Relaxed structures from a DFT study of interstitial Rh in SiC (P63mc)

They can include metastable forms and reference structures, such as a clean host or a free molecule. Learned potentials proposed many of the starting structures, and made any amorphous part.

A periodic cell (C80RhSi80, charge -1), relaxed in HSE06:
161
Lattice="-6.1558 10.6622 0 7.6948 -2.6655 -10.0772 -12.3116 -5.3311 0" pbc="T T T"
Si -0.007 -5.334 -10.074
Si -4.62 -2.658 -10.071
Si -1.536 -2.654 -10.071
Si 4.601 -2.669 -10.072
Si -6.151 -0.005 -10.07
Si -4.604 2.664 -10.069
Si -3.081 5.329 -10.075
Si -0.01 5.321 -10.073
Rh -9.242 3.547 -8.798
C -6.188 -5.314 -8.194
C -7.692 -2.664 -8.191
C 1.527 -2.659 -8.191
C 4.573 -2.675 -8.187
C -4.624 -2.641 -8.184
C -1.53 -2.63 -8.185
C -9.233 -0.034 -8.194
C -6.137 -0.017 -8.183
C -3.075 0.001 -8.188
C 0.005 0.011 -8.195
C 3.072 0.002 -8.194
C -4.578 2.659 -8.18
C -1.532 2.654 -8.192
C 1.542 2.664 -8.194
C -3.078 5.326 -8.186
C -0.027 5.3 -8.187
C -6.124 5.351 -8.188
C -3.072 -5.147 -8.12
C -10.943 2.57 -8.119
C -7.53 2.581 -8.117
Si -6.154 -3.544 -7.56
Si -0.007 -3.539 -7.559
Si -7.684 -0.891 -7.56
Si -4.615 -0.888 -7.556
Si -1.531 -0.872 -7.564
Si 1.537 -0.884 -7.567
Si 4.605 -0.898 -7.566
Si -3.059 1.772 -7.558
Si 0.008 1.78 -7.566
Si 3.082 1.78 -7.568
Si -4.607 4.434 -7.555
Si -1.548 4.424 -7.559
Si 1.528 4.44 -7.566
Si -3.102 7.106 -7.559
Si -4.693 -6.179 -7.495
Si -3.078 -3.488 -7.533
Si -9.236 1.693 -7.494
Si -6.097 1.746 -7.531
Si -7.621 4.486 -7.493
Si -0.067 7.07 -7.536
C -7.691 -6.226 -5.674
C -9.23 -3.552 -5.677
C -6.153 -3.554 -5.662
C -10.775 -0.879 -5.674
C -7.693 -0.885 -5.662
C -4.617 -0.888 -5.659
C -1.541 -0.884 -5.674
C 1.538 -0.888 -5.676
C -3.071 1.774 -5.662
C 0.003 1.781 -5.676
C -4.618 4.439 -5.657
C -1.545 4.436 -5.664
C -6.162 7.111 -5.661
C -3.09 7.105 -5.664
C -3.08 -3.524 -5.64
C -12.343 1.759 -5.643
C -9.234 1.77 -5.626
C -6.128 1.763 -5.636
C -10.781 4.446 -5.627
C -7.686 4.449 -5.624
Si -0.006 0 -5.06
Si 3.085 -0.004 -5.062
Si 1.541 2.677 -5.062
Si -6.162 -5.33 -5.029
Si -7.693 -2.664 -5.047
Si -4.618 -2.659 -5.028
Si -1.542 -2.655 -5.034
Si -9.235 -0.004 -5.029
Si -6.15 -0.004 -5.028
Si -3.078 -0.002 -5.042
Si -10.79 2.656 -5.044
Si -7.68 2.659 -5.042
Si -4.607 2.661 -5.029
Si -1.536 2.662 -5.045
Si -9.235 5.347 -5.042
Si -6.15 5.336 -5.023
Si -3.081 5.329 -5.038
Si -0.008 5.326 -5.035
Si -4.623 7.998 -5.046
Si -1.549 7.992 -5.036
C -9.223 -5.336 -3.19
C -10.772 -2.651 -3.19
C -7.694 -2.664 -3.16
C -12.313 -0.002 -3.151
C -3.083 -0.002 -3.155
C -0.012 -0.006 -3.19
C -13.854 2.666 -3.151
C -1.54 2.666 -3.16
C -4.618 7.997 -3.16
C -4.623 -2.664 -3.141
C -9.234 0 -3.147
C -6.158 -0.004 -3.141
C -10.778 2.663 -3.148
C -7.69 2.665 -3.147
C -4.611 2.667 -3.142
C -12.313 5.332 -3.147
C -9.234 5.335 -3.148
C -6.15 5.336 -3.14
C -3.076 5.332 -3.149
C -7.696 7.998 -3.149
Si -10.773 -4.442 -2.595
Si -7.696 -4.44 -2.531
Si -12.312 -1.779 -2.533
Si -9.232 -1.778 -2.532
Si -6.16 -1.779 -2.511
Si -3.08 -1.777 -2.517
Si -13.849 0.89 -2.518
Si -10.775 0.887 -2.518
Si -7.696 0.89 -2.517
Si -4.619 0.887 -2.517
Si -1.542 0.889 -2.536
Si -15.392 3.555 -2.534
Si -12.314 3.554 -2.517
Si -9.235 3.554 -2.525
Si -6.153 3.555 -2.517
Si -3.074 3.555 -2.516
Si -10.773 6.219 -2.516
Si -7.696 6.221 -2.518
Si -4.613 6.224 -2.516
Si -6.156 8.885 -2.533
C -10.77 -4.439 -0.818
C -12.33 -1.756 -0.644
C -9.213 -1.753 -0.642
C -6.16 -1.778 -0.619
C -13.849 0.891 -0.625
C -10.774 0.89 -0.623
C -7.695 0.897 -0.624
C -4.627 0.888 -0.625
C -1.574 0.893 -0.646
C -15.38 3.53 -0.644
C -12.311 3.555 -0.622
C -9.234 3.552 -0.628
C -6.153 3.558 -0.625
C -3.075 3.555 -0.624
C -13.819 6.227 -0.641
C -10.765 6.218 -0.622
C -7.696 6.213 -0.625
C -4.613 6.225 -0.624
C -9.238 8.883 -0.623
C -6.168 8.856 -0.644
Si -10.771 -2.588 -0.057
Si -0.072 -0.04 -0.059
Si -15.322 5.295 -0.057
Si -13.844 -2.67 -0.002
Si -15.386 0.002 -0.001
Si -6.163 0 0
Si -16.927 2.677 -0.001
Si -10.773 2.666 0
Si -7.692 2.671 -0.004
Si -4.615 2.667 -0.004
Si -9.231 5.327 -0.002
Si -6.151 5.335 -0.004

A periodic cell (C80RhSi80, net moment 1 μB), relaxed in HSE06:
161
Lattice="-6.1558 10.6622 0 7.6948 -2.6655 -10.0772 -12.3116 -5.3311 0" pbc="T T T"
Si 0.002 -5.329 -10.075
Si -4.622 -2.659 -10.076
Si -1.537 -2.654 -10.074
Si -9.234 0.018 -10.071
Si -6.147 -0.007 -10.073
Si -4.599 2.663 -10.073
Si -3.08 5.332 -10.076
Si -0.012 5.324 -10.076
Rh -9.347 3.314 -8.628
C -11.199 2.773 -8.284
C -6.211 -5.284 -8.199
C -3.07 -5.211 -8.188
C -7.694 -2.671 -8.192
C -4.621 -2.657 -8.188
C 1.514 -2.657 -8.19
C 4.532 -2.664 -8.192
C -1.537 -2.644 -8.187
C -9.209 -0.064 -8.177
C -6.132 -0.022 -8.183
C -3.071 -0.001 -8.188
C 0 0.009 -8.192
C 3.062 0.007 -8.192
C -7.468 2.634 -8.163
C -4.562 2.658 -8.184
C -1.525 2.659 -8.192
C 1.541 2.67 -8.189
C -6.128 5.348 -8.187
C -3.078 5.329 -8.187
C -0.013 5.312 -8.186
Si -6.165 -3.535 -7.559
Si -0.008 -3.54 -7.557
Si -7.666 -0.925 -7.55
Si -4.604 -0.897 -7.557
Si -1.532 -0.879 -7.561
Si 1.531 -0.883 -7.563
Si 4.59 -0.888 -7.563
Si -3.047 1.771 -7.558
Si 0.009 1.78 -7.562
Si 3.077 1.779 -7.562
Si -4.602 4.434 -7.554
Si -1.544 4.429 -7.559
Si -3.123 7.107 -7.559
Si -4.726 -6.135 -7.486
Si -3.076 -3.513 -7.548
Si -6.057 1.741 -7.53
Si 1.534 4.439 -7.547
Si -7.62 4.48 -7.494
Si -0.121 7.076 -7.542
Si -8.98 1.59 -7.417
C -7.695 -6.224 -5.668
C -9.231 -3.554 -5.668
C -6.154 -3.558 -5.661
C -3.079 -3.545 -5.656
C -10.771 -0.885 -5.658
C -7.685 -0.897 -5.655
C -4.613 -0.895 -5.664
C -1.54 -0.889 -5.67
C 1.537 -0.889 -5.67
C -12.331 1.762 -5.656
C -3.067 1.773 -5.664
C 0.004 1.778 -5.67
C -4.616 4.438 -5.658
C -1.542 4.441 -5.667
C -6.16 7.108 -5.661
C -3.088 7.106 -5.664
C -9.204 1.738 -5.597
C -6.123 1.762 -5.641
C -10.785 4.447 -5.632
C -7.686 4.443 -5.629
Si -0.004 -0.001 -5.052
Si 3.079 -0.003 -5.051
Si -10.778 2.651 -5.055
Si -6.168 -5.33 -5.022
Si -7.691 -2.673 -5.038
Si -4.617 -2.667 -5.034
Si -1.542 -2.663 -5.039
Si -9.226 -0.033 -5
Si -6.145 -0.01 -5.027
Si -3.079 -0.005 -5.047
Si -7.663 2.658 -5.016
Si -4.6 2.662 -5.028
Si -1.535 2.667 -5.049
Si 1.54 2.668 -5.049
Si -9.235 5.338 -5.035
Si -6.146 5.336 -5.023
Si -3.079 5.331 -5.038
Si -0.006 5.325 -5.034
Si -4.621 7.998 -5.043
Si -1.548 7.994 -5.038
C -9.229 -5.335 -3.169
C -10.773 -2.657 -3.17
C -7.693 -2.667 -3.153
C -3.091 -0.003 -3.164
C -0.013 -0.002 -3.171
C -13.852 2.665 -3.152
C -10.772 2.659 -3.158
C -1.542 2.676 -3.168
C -7.7 7.995 -3.155
C -4.619 7.998 -3.157
C -4.62 -2.667 -3.146
C -12.313 0 -3.15
C -9.232 -0.011 -3.129
C -6.158 -0.005 -3.143
C -7.686 2.665 -3.137
C -4.613 2.668 -3.144
C -12.313 5.33 -3.143
C -9.234 5.331 -3.148
C -6.151 5.335 -3.14
C -3.079 5.336 -3.15
Si -10.775 -4.44 -2.57
Si -1.56 0.9 -2.557
Si -7.692 -4.44 -2.527
Si -12.316 -1.777 -2.532
Si -9.23 -1.784 -2.519
Si -6.157 -1.78 -2.514
Si -3.081 -1.776 -2.521
Si -13.851 0.889 -2.519
Si -10.775 0.885 -2.516
Si -7.693 0.887 -2.511
Si -4.622 0.889 -2.52
Si -15.391 3.551 -2.532
Si -12.311 3.551 -2.521
Si -9.234 3.552 -2.522
Si -6.15 3.559 -2.511
Si -3.078 3.56 -2.521
Si -10.772 6.219 -2.516
Si -7.696 6.22 -2.517
Si -4.615 6.226 -2.514
Si -6.161 8.879 -2.538
C -10.769 -4.404 -0.74
C -1.601 0.916 -0.683
C -12.33 -1.762 -0.64
C -9.216 -1.761 -0.631
C -6.157 -1.775 -0.621
C -13.852 0.89 -0.625
C -10.776 0.889 -0.623
C -7.698 0.897 -0.622
C -4.637 0.894 -0.628
C -15.38 3.536 -0.638
C -12.309 3.553 -0.624
C -9.236 3.553 -0.627
C -6.156 3.563 -0.621
C -3.086 3.565 -0.629
C -13.822 6.229 -0.638
C -10.765 6.221 -0.624
C -7.697 6.217 -0.625
C -4.617 6.234 -0.62
C -9.239 8.888 -0.625
C -6.172 8.86 -0.647
Si -10.773 -2.602 -0.05
Si -0.113 -0.031 -0.111
Si -15.323 5.299 -0.06
Si -6.167 0.004 0
Si -3.107 0.005 -0.004
Si -10.771 2.665 0.001
Si -7.694 2.672 -0.002
Si -4.623 2.671 -0.003
Si -1.552 2.675 -0.011
Si -9.23 5.328 -0.002
Si -6.154 5.34 0
Si -3.081 5.338 -0.003

A periodic cell (C80RhSi80, charge +1, net moment 2 μB), relaxed in HSE06:
161
Lattice="-6.1558 10.6622 0 7.6948 -2.6655 -10.0772 -12.3116 -5.3311 0" pbc="T T T"
Si -3.076 -5.332 -10.073
Si -4.619 -2.667 -10.072
Si -1.542 -2.668 -10.075
Si -6.154 0.002 -10.073
Si -3.077 0 -10.074
Si 6.153 -0.001 -10.076
Si 4.616 2.664 -10.076
C -6.162 -5.329 -8.185
C -3.072 -5.326 -8.183
C -7.695 -2.672 -8.185
C -4.619 -2.667 -8.185
C -1.547 -2.669 -8.188
C 1.52 -2.659 -8.195
C 4.515 -2.612 -8.241
C -9.194 -0.022 -8.21
C -6.145 0.004 -8.184
C -3.076 -0.003 -8.187
C -0.01 -0.02 -8.192
C 3.07 -0.005 -8.197
C 1.536 2.551 -8.239
C -10.772 2.71 -8.21
C -7.587 2.727 -8.237
C -4.591 2.672 -8.192
C -1.534 2.657 -8.187
C -6.142 5.349 -8.193
C -3.082 5.336 -8.19
C -0.039 5.308 -8.212
Si -4.616 -6.198 -7.552
Si -6.155 -3.554 -7.555
Si -3.08 -3.55 -7.555
Si -0.007 -3.544 -7.558
Si -7.673 -0.898 -7.553
Si -4.61 -0.891 -7.556
Si -1.545 -0.899 -7.557
Si 1.532 -0.891 -7.557
Si 4.598 -0.861 -7.557
Si -0.021 1.736 -7.557
Si 3.094 1.747 -7.557
Si -6.106 1.779 -7.557
Si -3.068 1.771 -7.558
Si -9.048 1.884 -7.64
Si 1.536 4.234 -7.639
Si -4.614 4.448 -7.558
Si -1.559 4.43 -7.553
Si -7.67 4.484 -7.556
Si -3.124 7.109 -7.558
Si -0.182 7.209 -7.64
Rh -10.77 0.89 -6.775
C -7.702 -6.215 -5.664
C -9.233 -3.563 -5.664
C -6.156 -3.554 -5.663
C -3.078 -3.552 -5.662
C -7.679 -0.896 -5.661
C -4.613 -0.89 -5.663
C -1.541 -0.893 -5.663
C 1.537 -0.889 -5.663
C -6.14 1.782 -5.666
C -3.073 1.773 -5.665
C -0.002 1.763 -5.664
C -4.617 4.446 -5.665
C -1.555 4.433 -5.659
C -10.771 4.46 -5.66
C -7.684 4.453 -5.665
C -6.159 7.113 -5.663
C -3.091 7.112 -5.664
C -10.774 -0.959 -5.61
C -12.373 1.81 -5.609
C -9.17 1.813 -5.611
Si -6.161 -5.325 -5.037
Si -7.692 -2.673 -5.038
Si -4.617 -2.666 -5.039
Si -1.541 -2.665 -5.039
Si -9.179 -0.031 -4.979
Si -6.143 0.003 -5.04
Si -3.076 -0.003 -5.041
Si -0.005 -0.011 -5.037
Si 3.073 -0.003 -5.036
Si 1.537 2.622 -5.018
Si -10.772 2.728 -4.978
Si -7.654 2.688 -5.022
Si -4.604 2.67 -5.042
Si -1.54 2.654 -5.037
Si -9.226 5.34 -5.037
Si -6.149 5.34 -5.039
Si -3.087 5.335 -5.037
Si -0.055 5.299 -4.977
Si -4.627 8 -5.036
Si -1.577 8.016 -5.018
C -7.695 -2.664 -3.153
C -4.618 -2.666 -3.153
C -6.157 0.002 -3.156
C -3.079 0 -3.154
C -4.61 2.669 -3.158
C -12.309 5.33 -3.152
C -9.231 5.33 -3.151
C -6.153 5.332 -3.152
C -7.696 7.996 -3.15
C -9.232 -5.33 -3.148
C -10.773 -2.677 -3.136
C -12.318 -0.004 -3.117
C -9.23 -0.004 -3.12
C -0.001 -0.003 -3.148
C -13.86 2.671 -3.136
C -10.772 2.671 -3.118
C -7.685 2.67 -3.142
C -1.537 2.664 -3.149
C -3.077 5.333 -3.149
C -4.619 7.998 -3.147
Si -10.773 -4.449 -2.515
Si -7.688 -4.438 -2.528
Si -12.312 -1.789 -2.504
Si -9.233 -1.788 -2.507
Si -6.154 -1.775 -2.523
Si -3.081 -1.777 -2.528
Si -13.86 0.894 -2.504
Si -10.773 0.888 -2.503
Si -7.686 0.893 -2.511
Si -4.62 0.893 -2.534
Si -1.541 0.887 -2.524
Si -15.394 3.558 -2.515
Si -12.32 3.56 -2.506
Si -9.223 3.56 -2.508
Si -6.147 3.552 -2.526
Si -3.076 3.554 -2.52
Si -10.77 6.221 -2.521
Si -7.694 6.219 -2.525
Si -4.616 6.22 -2.523
Si -6.159 8.883 -2.521
C -10.766 -4.444 -0.623
C -12.312 -1.781 -0.614
C -9.233 -1.781 -0.618
C -6.153 -1.773 -0.629
C -13.854 0.891 -0.614
C -10.775 0.887 -0.616
C -7.699 0.886 -0.623
C -4.632 0.896 -0.646
C -1.545 0.89 -0.63
C -6.156 3.538 -0.641
C -15.386 3.56 -0.623
C -12.311 3.557 -0.617
C -9.231 3.554 -0.619
C -3.078 3.554 -0.625
C -13.831 6.231 -0.641
C -10.765 6.221 -0.626
C -7.692 6.214 -0.631
C -4.617 6.214 -0.629
C -9.238 8.889 -0.633
C -6.157 8.884 -0.623
Si -7.688 -2.659 -0.004
Si -6.162 0.002 -0.007
Si -3.102 0.012 -0.049
Si -0.001 0.002 -0.018
Si -7.696 2.659 -0.003
Si -4.618 2.664 -0.011
Si -15.362 5.347 -0.042
Si -12.301 5.335 -0.004
Si -9.231 5.33 -0.001
Si -6.156 5.305 -0.046
Si -10.773 7.998 -0.005
Si -7.699 7.994 -0.022
Si -4.614 7.995 -0.018

A periodic cell (C80RhSi80, charge +2, net moment 1 μB), relaxed in HSE06:
161
Lattice="-6.1558 10.6622 0 7.6948 -2.6655 -10.0772 -12.3116 -5.3311 0" pbc="T T T"
Si -3.079 -5.332 -10.073
Si -4.617 -2.667 -10.073
Si -1.543 -2.669 -10.076
Si -3.075 0 -10.075
Si 6.157 -0.003 -10.075
C -6.155 -5.342 -8.182
C -3.077 -5.339 -8.183
C -7.688 -2.681 -8.189
C -4.617 -2.669 -8.186
C -1.55 -2.672 -8.189
C 1.514 -2.659 -8.195
C 4.496 -2.602 -8.242
C -9.171 -0.038 -8.229
C -6.138 0 -8.187
C -3.072 0 -8.188
C -0.011 -0.02 -8.194
C 3.066 -0.004 -8.201
C 1.539 2.543 -8.246
C -10.772 2.661 -8.173
C -7.579 2.725 -8.242
C -4.587 2.673 -8.193
C -1.527 2.669 -8.187
C -6.14 5.347 -8.193
C -3.071 5.337 -8.186
C 0.001 5.333 -8.173
Si -9.01 1.854 -7.657
Si 1.577 4.214 -7.656
Si -6.147 -3.56 -7.554
Si -3.081 -3.554 -7.554
Si -0.012 -3.545 -7.558
Si -7.652 -0.912 -7.555
Si -4.602 -0.893 -7.556
Si -1.546 -0.901 -7.557
Si 1.528 -0.891 -7.558
Si 4.592 -0.85 -7.555
Si -0.023 1.735 -7.56
Si 3.101 1.742 -7.562
Si -6.094 1.774 -7.562
Si -3.065 1.774 -7.557
Si -4.612 4.447 -7.557
Si -7.669 4.484 -7.56
Si -3.139 7.109 -7.555
Si -0.229 7.236 -7.614
Si -4.613 -6.206 -7.531
Si -1.553 4.433 -7.532
Rh -10.788 0.899 -6.853
C -7.709 -6.206 -5.663
C -6.155 -3.555 -5.662
C -3.079 -3.553 -5.661
C -9.238 -3.549 -5.67
C -7.677 -0.898 -5.664
C -4.611 -0.891 -5.663
C -1.54 -0.889 -5.663
C 1.533 -0.886 -5.663
C -6.153 1.777 -5.672
C -3.077 1.774 -5.665
C -0.002 1.778 -5.668
C -7.697 4.443 -5.67
C -4.621 4.444 -5.665
C -6.165 7.109 -5.664
C -3.098 7.114 -5.663
C -10.77 -0.894 -5.647
C -12.383 1.817 -5.614
C -9.227 1.774 -5.648
C -1.557 4.436 -5.65
C -10.775 4.457 -5.65
Si -6.166 -5.321 -5.031
Si -7.689 -2.674 -5.036
Si -4.615 -2.665 -5.036
Si -1.543 -2.664 -5.039
Si -9.17 -0.038 -4.971
Si -6.14 -0.001 -5.039
Si -3.076 -0.003 -5.038
Si -0.005 -0.005 -5.038
Si 3.064 0.006 -5.035
Si 1.534 2.64 -5.034
Si -10.794 2.73 -4.972
Si -7.67 2.679 -5.04
Si -4.61 2.669 -5.043
Si -1.546 2.654 -5.031
Si -9.228 5.342 -5.032
Si -6.156 5.335 -5.04
Si -3.096 5.336 -5.032
Si -0.07 5.317 -4.972
Si -4.635 8.001 -5.037
Si -1.597 8.029 -5.011
C -10.775 -2.661 -3.152
C -7.695 -2.663 -3.153
C -6.158 0 -3.156
C -7.702 2.66 -3.162
C -4.616 2.666 -3.161
C -6.159 5.329 -3.153
C -9.236 -5.324 -3.148
C -4.617 -2.665 -3.149
C -12.319 0.001 -3.12
C -9.231 -0.005 -3.121
C -3.079 0 -3.148
C -0.002 0 -3.148
C -13.862 2.673 -3.136
C -10.777 2.669 -3.121
C -1.539 2.663 -3.146
C -12.311 5.331 -3.15
C -9.232 5.332 -3.148
C -3.08 5.331 -3.149
C -7.696 7.997 -3.149
C -4.62 7.997 -3.149
Si -10.777 -4.443 -2.521
Si -7.688 -4.436 -2.528
Si -12.317 -1.785 -2.505
Si -9.231 -1.788 -2.506
Si -6.153 -1.776 -2.521
Si -3.079 -1.778 -2.523
Si -13.865 0.895 -2.504
Si -10.774 0.888 -2.501
Si -7.687 0.889 -2.511
Si -4.622 0.891 -2.535
Si -1.541 0.886 -2.52
Si -6.155 3.547 -2.537
Si -15.397 3.561 -2.519
Si -12.323 3.563 -2.504
Si -9.228 3.561 -2.51
Si -3.08 3.552 -2.52
Si -10.771 6.222 -2.519
Si -7.695 6.222 -2.523
Si -4.619 6.216 -2.528
Si -6.158 8.884 -2.527
C -10.771 -4.445 -0.62
C -12.312 -1.782 -0.616
C -9.235 -1.783 -0.618
C -6.151 -1.773 -0.627
C -13.852 0.889 -0.616
C -10.775 0.887 -0.617
C -7.701 0.885 -0.625
C -4.633 0.894 -0.647
C -1.538 0.882 -0.618
C -6.161 3.534 -0.65
C -3.077 3.547 -0.625
C -15.38 3.56 -0.628
C -12.309 3.557 -0.618
C -9.231 3.556 -0.621
C -13.83 6.231 -0.641
C -10.764 6.222 -0.625
C -7.69 6.221 -0.622
C -4.614 6.206 -0.634
C -9.229 8.886 -0.62
C -6.144 8.878 -0.626
Si -3.105 0.012 -0.051
Si -15.359 5.347 -0.053
Si -6.155 5.3 -0.057
Si -7.687 -2.659 -0.005
Si -6.164 0.001 -0.008
Si -13.843 2.665 0
Si -7.699 2.657 -0.005
Si -4.621 2.662 -0.016
Si -12.299 5.335 -0.005
Si -9.231 5.332 -0.002
Si -3.074 5.322 -0.003
Si -10.771 7.997 -0.002
Si -7.682 8.002 -0.02
Si -4.599 7.985 -0.04
Si -6.154 10.646 -0.019

A periodic cell (C80RhSi80, charge +3), relaxed in HSE06:
161
Lattice="-6.1558 10.6622 0 7.6948 -2.6655 -10.0772 -12.3116 -5.3311 0" pbc="T T T"
Si -3.078 -5.328 -10.075
Si -4.618 -2.666 -10.074
Si -1.543 -2.669 -10.076
Si -6.152 -0.002 -10.075
Si -3.078 0 -10.075
C -6.157 -5.336 -8.184
C -3.078 -5.338 -8.184
C -7.699 -2.664 -8.185
C -4.62 -2.666 -8.187
C -1.55 -2.673 -8.19
C 1.516 -2.658 -8.197
C 4.498 -2.601 -8.247
C -9.238 0.004 -8.173
C -6.158 0.003 -8.185
C -3.079 0 -8.189
C -0.014 -0.025 -8.194
C 3.067 -0.005 -8.201
C 1.535 2.528 -8.248
C -10.771 2.659 -8.173
C -7.57 2.737 -8.247
C -4.587 2.673 -8.194
C -1.527 2.669 -8.186
C -3.068 5.336 -8.188
C 0.006 5.334 -8.172
C -6.136 5.351 -8.195
Si -6.15 -3.55 -7.553
Si -3.082 -3.55 -7.554
Si -0.009 -3.543 -7.559
Si -4.61 -0.892 -7.555
Si -1.55 -0.903 -7.558
Si 1.528 -0.893 -7.558
Si 4.594 -0.847 -7.56
Si -0.033 1.723 -7.559
Si 3.103 1.737 -7.56
Si -6.09 1.776 -7.56
Si -3.067 1.772 -7.557
Si -9.001 1.911 -7.646
Si 1.535 4.179 -7.646
Si -4.611 4.446 -7.557
Si -7.663 4.498 -7.56
Si -3.14 7.106 -7.56
Si -0.229 7.236 -7.645
Si -4.615 -6.191 -7.525
Si -7.667 -0.902 -7.527
Si -1.563 4.427 -7.526
Rh -10.77 0.889 -6.886
C -7.693 -6.218 -5.669
C -9.232 -3.554 -5.669
C -6.154 -3.553 -5.662
C -3.077 -3.551 -5.662
C -10.773 -0.884 -5.661
C -7.679 -0.897 -5.651
C -4.613 -0.89 -5.663
C -1.539 -0.889 -5.664
C 1.539 -0.889 -5.664
C -12.306 1.773 -5.66
C -9.238 1.774 -5.662
C -6.153 1.777 -5.672
C -3.077 1.772 -5.665
C -0.001 1.776 -5.669
C -7.694 4.445 -5.67
C -4.619 4.444 -5.665
C -6.157 7.109 -5.665
C -3.079 7.107 -5.669
C -1.556 4.432 -5.647
C -10.77 4.461 -5.648
Si -6.161 -5.318 -5.029
Si -7.686 -2.677 -5.03
Si -4.613 -2.664 -5.035
Si -1.538 -2.663 -5.04
Si -9.166 -0.039 -4.964
Si -6.136 0 -5.033
Si -3.075 -0.004 -5.039
Si -0.003 -0.01 -5.039
Si 3.07 -0.005 -5.034
Si -1.548 2.648 -5.027
Si 1.538 2.622 -5.033
Si -10.771 2.743 -4.962
Si -7.656 2.687 -5.039
Si -4.607 2.67 -5.041
Si -9.222 5.349 -5.029
Si -6.15 5.338 -5.038
Si -3.096 5.332 -5.028
Si -0.067 5.291 -4.962
Si -4.625 7.999 -5.039
Si -1.576 8.017 -5.034
C -10.773 -2.659 -3.157
C -7.693 -2.663 -3.151
C -6.157 0.001 -3.154
C 0 0.001 -3.15
C -13.844 2.662 -3.157
C -7.705 2.659 -3.166
C -4.615 2.666 -3.16
C -12.308 5.331 -3.15
C -7.694 7.997 -3.15
C -4.616 7.996 -3.15
C -9.23 -5.329 -3.148
C -4.615 -2.665 -3.15
C -12.316 -0.003 -3.119
C -9.233 -0.004 -3.122
C -3.078 0 -3.149
C -10.772 2.669 -3.119
C -1.539 2.663 -3.144
C -9.23 5.332 -3.147
C -6.157 5.33 -3.15
C -3.08 5.332 -3.145
Si -10.774 -4.446 -2.526
Si -7.684 -4.437 -2.527
Si -12.316 -1.789 -2.504
Si -9.229 -1.789 -2.506
Si -6.15 -1.776 -2.52
Si -3.078 -1.778 -2.527
Si -13.862 0.89 -2.504
Si -10.773 0.888 -2.497
Si -7.685 0.888 -2.511
Si -4.621 0.891 -2.535
Si -1.54 0.886 -2.523
Si -6.153 3.547 -2.539
Si -15.392 3.554 -2.526
Si -12.318 3.564 -2.505
Si -9.225 3.564 -2.506
Si -3.08 3.552 -2.518
Si -10.769 6.224 -2.519
Si -7.694 6.223 -2.524
Si -4.618 6.219 -2.523
Si -6.157 8.885 -2.536
C -6.163 3.533 -0.651
C -10.77 -4.443 -0.622
C -12.311 -1.78 -0.617
C -9.235 -1.782 -0.619
C -6.15 -1.773 -0.627
C -13.853 0.89 -0.617
C -10.775 0.888 -0.617
C -7.701 0.885 -0.626
C -4.634 0.895 -0.648
C -1.539 0.887 -0.618
C -15.387 3.555 -0.622
C -12.314 3.556 -0.618
C -9.232 3.556 -0.62
C -3.079 3.554 -0.622
C -13.828 6.231 -0.643
C -10.765 6.222 -0.626
C -7.692 6.221 -0.62
C -4.619 6.219 -0.619
C -9.23 8.886 -0.621
C -6.154 8.886 -0.632
Si -3.107 0.014 -0.061
Si -15.356 5.35 -0.06
Si -6.158 5.297 -0.061
Si -7.685 -2.658 -0.007
Si -6.164 0.001 -0.01
Si 0.001 -0.01 -0.035
Si -7.701 2.655 -0.006
Si -4.621 2.663 -0.018
Si -1.539 2.668 -0.001
Si -12.299 5.335 -0.006
Si -9.234 5.332 -0.002
Si -3.075 5.329 -0.002
Si -10.773 7.995 -0.006
Si -7.686 8.002 -0.035
Si -4.625 8.001 -0.035
